Relaxed point defects in Al2Te3 (Cc)

Each is one defect in a periodic cell, named by the atoms that it adds and removes. Nearby atoms may have rearranged, and its site needn't be the most stable one. Unless it was free, the lattice is the bulk crystal's, which may come from another functional.

Sb in place of one Te atom (Al20SbTe29, charge +1), relaxed in HSE06:
50
Lattice="-8.6011 0 -6.9302 6.344 -10.9382 0.0271 -10.4308 -3.6461 6.8488" pbc="T T T"
Al -2.164 -10.196 -4.369
Al -4.236 -6.746 -4.287
Al -10.872 -2.947 -4.342
Al -8.616 -6.495 -4.114
Te -4.458 -11.344 -3.574
Te -6.495 -7.903 -3.464
Te -4.399 -4.175 -3.534
Te -6.446 -0.706 -3.529
Te -2.176 -7.882 -3.32
Te -8.863 -3.999 -3.034
Al -4.114 -11.749 -0.956
Al -16.902 -4.341 -0.961
Al -12.669 -4.287 -0.961
Al -12.63 -11.461 -0.877
Al -10.579 -8.088 -0.882
Al -4.224 -4.383 -0.884
Al 0.086 -11.402 -0.836
Al 2.116 -7.961 -0.817
Al -6.21 -7.903 -0.803
Al 0.039 -4.103 -0.808
Sb -10.179 -3.458 -0.463
Te -12.77 -14.021 -0.163
Te -12.81 -6.843 -0.162
Te -14.803 -2.921 -0.163
Te -6.325 -10.491 -0.097
Te -14.822 -10.199 -0.096
Te -2.133 -10.198 -0.073
Te -6.391 -3.036 -0.131
Te -2.186 -2.886 -0.061
Te 2.232 -10.353 0.029
Te -8.451 -6.736 -0.032
Te -10.503 -10.433 0.066
Te -16.892 -6.684 0.058
Te -4.133 -6.732 0.085
Te -0.041 -6.605 0.127
Al -8.353 -14.02 2.541
Al -12.621 -6.563 2.475
Al -6.365 -2.92 2.525
Al -1.976 -10.411 2.583
Al -6.282 -10.238 2.562
Al -8.367 -6.817 2.637
Te -12.414 -4.086 3.095
Te -4.332 -4.408 3.297
Te -8.54 -4.239 3.315
Te -4.185 -11.632 3.377
Te -8.514 -11.468 3.356
Te -10.595 -8.032 3.388
Te -2.193 -7.853 3.399
Te 0.093 -11.524 3.541
Te -6.251 -7.893 3.534

Sb in place of one Te atom (Al20SbTe29, atomic moments summing to 0.4 μB), relaxed in HSE06:
50
Lattice="-8.6011 0 -6.9302 6.344 -10.9382 0.0271 -10.4308 -3.6461 6.8488" pbc="T T T"
Al -2.184 -10.236 -4.34
Al -4.253 -6.789 -4.29
Al -8.547 -6.547 -4.311
Al -10.665 -3.106 -4.318
Te -4.397 -4.214 -3.554
Te -4.401 -11.486 -3.538
Te -6.478 -7.994 -3.508
Te -6.458 -0.729 -3.509
Te -2.167 -7.897 -3.347
Te -8.621 -4.214 -3.261
Al -4.175 -11.706 -0.87
Al -12.622 -11.448 -0.887
Al -10.573 -8.019 -0.92
Al 2.132 -7.992 -0.868
Al -16.891 -4.36 -0.944
Al -4.224 -4.352 -0.898
Al -12.6 -4.175 -0.873
Al 0.056 -11.411 -0.817
Al -6.279 -7.81 -0.841
Al 0.051 -4.13 -0.828
Te -12.791 -6.769 -0.165
Te -12.751 -14.009 -0.147
Te -6.381 -10.379 -0.116
Te -14.827 -10.215 -0.103
Te -2.142 -10.166 -0.061
Te -8.495 -6.598 -0.059
Te -6.411 -3.046 -0.118
Te -14.824 -2.93 -0.116
Te -2.16 -2.91 -0.054
Te -10.508 -10.372 0.039
Te -16.883 -6.703 0.05
Te -0.05 -6.682 -0.046
Te 2.198 -10.354 0.066
Te -4.182 -6.696 0.084
Sb -10.371 -3.193 0.064
Al -6.279 -10.23 2.535
Al -12.62 -6.595 2.48
Al -6.292 -2.942 2.543
Al -8.352 -14.071 2.57
Al -1.988 -10.427 2.588
Al -8.353 -6.802 2.599
Te -8.49 -11.505 3.322
Te -12.515 -4.195 3.338
Te -8.492 -4.234 3.335
Te -4.202 -11.657 3.369
Te -10.566 -8.031 3.362
Te -2.142 -7.867 3.354
Te -4.242 -4.384 3.378
Te 0.087 -11.539 3.548
Te -6.262 -7.898 3.539

Sb in place of one Te atom (Al20SbTe29, charge -1), relaxed in HSE06:
50
Lattice="-8.6011 0 -6.9302 6.344 -10.9382 0.0271 -10.4308 -3.6461 6.8488" pbc="T T T"
Al -8.54 -6.587 -4.376
Al -2.209 -10.246 -4.345
Al -4.277 -6.801 -4.282
Al -10.624 -3.14 -4.285
Te -4.394 -4.232 -3.557
Te -4.4 -11.51 -3.55
Te -6.486 -8.025 -3.51
Te -6.477 -0.717 -3.508
Te -2.178 -7.901 -3.362
Te -8.529 -4.265 -3.367
Al -16.88 -4.345 -0.951
Al -4.171 -11.785 -0.858
Al -12.616 -11.402 -0.897
Al -10.577 -7.97 -0.923
Al 2.139 -8.002 -0.887
Al -4.219 -4.331 -0.897
Al 0.037 -11.406 -0.815
Al -6.318 -7.794 -0.833
Al -12.48 -4.077 -0.826
Al 0.059 -4.135 -0.829
Te -12.737 -13.974 -0.155
Te -12.775 -6.702 -0.162
Te -6.366 -10.356 -0.137
Te -14.84 -10.208 -0.095
Te -2.158 -10.171 -0.065
Te -0.055 -6.706 -0.108
Te -8.508 -6.518 -0.088
Te -6.417 -3.048 -0.132
Te -14.806 -2.95 -0.103
Te -10.504 -10.325 0.04
Te -16.878 -6.692 0.038
Te -2.142 -2.927 -0.031
Te 2.166 -10.34 0.108
Te -4.204 -6.682 0.071
Sb -10.355 -3.131 0.164
Al -6.269 -10.245 2.503
Al -12.623 -6.598 2.482
Al -6.28 -2.958 2.53
Al -8.342 -14.104 2.566
Al -2.012 -10.45 2.578
Al -8.357 -6.783 2.568
Te -8.472 -11.533 3.309
Te -2.142 -7.88 3.341
Te -8.503 -4.221 3.325
Te -4.216 -11.687 3.378
Te -10.558 -8.024 3.356
Te -4.227 -4.365 3.409
Te 0.063 -11.557 3.55
Te -6.284 -7.913 3.524
Te -12.645 -4.297 3.552
